Relaxed crystal structures

BaGa2SiS6 (P1), relaxed in r2SCAN+rVV10:
{"group": "P1", "cell": {"a": 6.115, "b": 6.207, "c": 6.345, "alpha": 99.29, "beta": 103.64, "gamma": 98.12}, "sites": [["Ba", "1a", 0, 0, 0], ["Ga", "1a", 0.5274, 0.3868, 0.8209], ["Ga", "1a", 0.7921, 0.5251, 0.4138], ["Si", "1a", 0.3741, 0.8148, 0.5512], ["S", "1a", 0.1188, 0.5902, 0.2922], ["S", "1a", 0.2439, 0.1172, 0.5735], ["S", "1a", 0.4257, 0.7293, 0.868], ["S", "1a", 0.5656, 0.2551, 0.1364], ["S", "1a", 0.6862, 0.8651, 0.4607], ["S", "1a", 0.8717, 0.4386, 0.7511]]}

Li2BaSiS4 (I-42m), relaxed in r2SCAN+rVV10:
{"group": "I-42m", "cell": {"a": 6.579, "c": 8.012}, "sites": [["Li", "4d", 0, 0.5, 0.25], ["Ba", "2a", 0, 0, 0], ["Si", "2b", 0, 0, 0.5], ["S", "8i", 0.1871, 0.1871, 0.3465]]}

Cu2ZnSiTeS3 (P1), relaxed in r2SCAN+rVV10:
{"group": "P1", "cell": {"a": 5.418, "b": 5.427, "c": 6.648, "alpha": 115.1, "beta": 115.06, "gamma": 89.3}, "sites": [["Cu", "1a", 0.968, 0.968, 0.978], ["Cu", "1a", 0.231, 0.7918, 0.5284], ["Zn", "1a", 0.7795, 0.2357, 0.5184], ["Si", "1a", 0.5097, 0.5108, 0.9905], ["Te", "1a", 0.3702, 0.3879, 0.2525], ["S", "1a", 0.8606, 0.8547, 0.2302], ["S", "1a", 0.1482, 0.6198, 0.7597], ["S", "1a", 0.6119, 0.1448, 0.7595]]}
